Relaxed surfaces of In6Ni13N4Pd5 (P4/mmm)

Miller indices refer to the conventional cell with roughly a = 3.9 Å, c = 23.5 Å. A slab's termination, or an adsorbate's site, needn't be the most stable one. Unless it was free, the lattice is the bulk crystal's, which may come from another functional.

A (001) slab (6 In, 4 N, 13 Ni and 5 Pd atoms), relaxed in r2SCAN with the first 13 atoms held:
28
Lattice="3.8618 0 0 0 3.8618 0 0 0 35.9227" pbc="T T F"
In 0 0 12.899
Ni 1.931 1.931 12.905
Ni 1.931 0 14.803
Ni 0 1.931 14.803
N 1.931 1.931 14.799
Ni 1.931 1.931 16.655
In 0 0 16.789
Pd 1.931 0 18.715
Pd 0 1.931 18.715
In 0 0 20.826
Pd 1.931 1.931 20.826
Pd 1.931 0 22.936
Pd 0 1.931 22.936
N 1.931 1.931 7.167
Ni 1.931 0 7.253
Ni 0 1.931 7.253
In 0 0 9.047
Ni 1.931 1.931 9.077
Ni 1.931 0 10.984
Ni 0 1.931 10.984
N 1.931 1.931 10.989
In 0 0 24.859
Ni 1.931 1.931 24.963
Ni 1.931 0 26.809
Ni 0 1.931 26.809
N 1.931 1.931 26.808
Ni 1.931 1.931 28.617
In 0 0 28.919

A (001) slab (6 In, 4 N, 13 Ni and 5 Pd atoms), relaxed in r2SCAN with the first 13 atoms held:
28
Lattice="3.8618 0 0 0 3.8618 0 0 0 35.9321" pbc="T T F"
Ni 1.931 0 12.896
Ni 0 1.931 12.896
N 1.931 1.931 12.891
Ni 1.931 1.931 14.748
In 0 0 14.881
Pd 1.931 0 16.808
Pd 0 1.931 16.808
In 0 0 18.918
Pd 1.931 1.931 18.918
Pd 1.931 0 21.029
Pd 0 1.931 21.029
In 0 0 22.956
Ni 1.931 1.931 23.089
In 0 0 6.951
Ni 1.931 1.931 7.264
Ni 1.931 0 9.087
Ni 0 1.931 9.087
N 1.931 1.931 9.077
In 0 0 10.974
Ni 1.931 1.931 10.995
Ni 1.931 0 24.944
Ni 0 1.931 24.944
N 1.931 1.931 24.94
Ni 1.931 1.931 26.841
In 0 0 26.874
Ni 1.931 0 28.669
Ni 0 1.931 28.669
N 1.931 1.931 28.765

A (101) slab (18 In, 12 N, 39 Ni and 15 Pd atoms), relaxed in r2SCAN with the first 35 atoms held:
84
Lattice="3.8618 0 0 0 23.812 0 0 0 26.9928" pbc="T T F"
Ni 1.931 2.838 11.259
In 0 14.95 11.293
Ni 0 4.71 11.567
N 1.931 4.706 11.566
Ni 1.931 16.91 11.615
Ni 1.931 6.538 11.867
In 0 18.788 11.924
Pd 0 8.571 12.201
Ni 1.931 20.677 12.234
Pd 1.931 10.653 12.544
In 0 22.559 12.544
Ni 1.931 0.63 12.853
Pd 0 12.736 12.886
In 0 2.518 13.163
Ni 1.931 14.769 13.22
Ni 1.931 4.397 13.472
Ni 0 16.596 13.52
N 1.931 16.601 13.521
In 0 6.357 13.794
Ni 1.931 18.469 13.828
Pd 1.931 8.258 14.107
Ni 0 20.364 14.14
N 1.931 20.367 14.14
In 0 10.34 14.449
Ni 1.931 22.246 14.449
Ni 0 0.316 14.758
N 1.931 0.314 14.758
Pd 1.931 12.423 14.791
Ni 1.931 2.211 15.07
In 0 14.324 15.104
Ni 0 4.084 15.378
N 1.931 4.08 15.377
Ni 1.931 16.283 15.426
Ni 1.931 5.912 15.678
In 0 18.162 15.735
Pd 1.931 14.022 7.241
In 0 15.834 7.364
In 0 19.531 7.907
Ni 1.931 17.674 7.981
In 0 23.241 8.527
Ni 1.931 21.319 8.562
Pd 1.931 11.501 8.722
Pd 0 13.486 9.025
In 0 3.173 9.14
Ni 1.931 1.238 9.169
Ni 1.931 15.453 9.407
Ni 1.931 4.983 9.77
Ni 0 17.264 9.751
N 1.931 17.281 9.761
In 0 6.967 9.9
Ni 1.931 19.136 10.097
Pd 1.931 8.879 10.215
Ni 0 21.02 10.345
N 1.931 21.022 10.36
In 0 10.939 10.516
Ni 1.931 22.886 10.684
N 1.931 0.949 10.968
Ni 0 0.953 10.967
Pd 1.931 13.056 10.957
Pd 0 7.937 16.04
Ni 1.931 20.049 16.03
Pd 1.931 10.037 16.449
In 0 21.91 16.364
Ni 1.931 23.773 16.642
Pd 0 12.104 16.821
Ni 1.931 14.225 16.883
In 0 1.83 16.953
Ni 1.931 3.672 17.235
Ni 0 16.018 17.221
N 1.931 15.994 17.332
Ni 1.931 17.874 17.515
In 0 5.682 17.572
Ni 0 19.723 17.848
N 1.931 19.725 17.931
Pd 1.931 7.615 18.019
Ni 1.931 21.604 18.14
In 0 9.564 18.336
N 1.931 23.449 18.547
Ni 0 23.483 18.47
Ni 1.931 1.518 18.741
Ni 0 3.39 19.033
N 1.931 3.341 19.153
Ni 1.931 5.142 19.306
Pd 0 6.954 19.867

A (102) slab (18 In, 12 N, 39 Ni and 15 Pd atoms), relaxed in r2SCAN with the first 42 atoms held:
84
Lattice="3.8618 0 0 0 24.7336 0 0 0 28.3093" pbc="T T F"
In 0 17.485 11.433
Pd 0 11.357 11.451
Ni 1.931 0.622 11.988
Pd 1.931 6.744 11.968
Ni 1.931 19.304 12.031
Ni 1.931 13.314 12.095
Ni 0 2.425 12.58
N 1.931 2.42 12.579
In 0 8.749 12.627
In 0 21.116 12.627
Ni 0 15.074 12.673
N 1.931 15.078 12.674
Ni 1.931 4.184 13.159
Ni 1.931 22.928 13.222
Pd 1.931 10.754 13.286
Ni 1.931 16.877 13.266
In 0 0.013 13.82
Pd 0 6.141 13.802
In 0 12.584 13.887
Ni 0 18.701 13.865
N 1.931 18.703 13.866
Ni 1.931 1.822 14.415
Pd 1.931 8.146 14.461
Ni 1.931 14.471 14.507
Ni 1.931 20.513 14.461
In 0 3.708 15.035
Pd 0 10.151 15.12
In 0 16.28 15.102
Ni 0 22.325 15.057
N 1.931 22.322 15.056
Pd 1.931 5.538 15.636
Ni 1.931 18.098 15.7
Ni 1.931 24.149 15.656
Ni 1.931 12.108 15.763
Ni 0 1.219 16.249
N 1.931 1.214 16.247
In 0 7.543 16.295
Ni 0 13.868 16.342
N 1.931 13.872 16.343
In 0 19.91 16.295
Ni 1.931 2.978 16.827
Ni 1.931 21.722 16.891
In 0 19.771 7.071
Ni 1.931 18.252 7.337
N 1.931 16.829 8.397
Ni 1.931 20.584 8.523
Ni 0 16.887 8.565
Ni 1.931 15.097 8.707
In 0 22.503 8.791
Pd 1.931 12.212 9.732
Ni 1.931 24.14 9.692
Ni 1.931 18.107 9.776
In 0 1.306 9.934
In 0 13.984 10.027
Ni 0 19.952 10.207
N 1.931 19.947 10.253
Ni 1.931 2.981 10.849
Ni 1.931 21.739 10.839
Pd 1.931 9.479 10.871
Ni 1.931 15.705 10.98
In 0 4.923 11.279
N 1.931 23.546 11.417
Ni 0 23.554 11.424
Ni 1.931 15.705 16.81
Pd 1.931 9.513 17
Ni 0 17.517 17.426
Pd 0 4.873 17.497
N 1.931 17.479 17.512
In 0 23.486 17.465
In 0 11.276 17.596
Ni 1.931 0.515 18.025
Ni 1.931 19.314 18.01
Pd 1.931 6.804 18.206
Ni 0 21.106 18.631
In 0 2.417 18.672
N 1.931 21.064 18.704
Pd 0 8.693 18.823
Ni 1.931 22.888 19.192
Pd 1.931 4.229 19.416
Ni 0 24.679 19.77
N 1.931 24.614 19.88
In 0 6.081 20.037
Ni 1.931 1.629 20.313
Pd 0 3.311 21.15
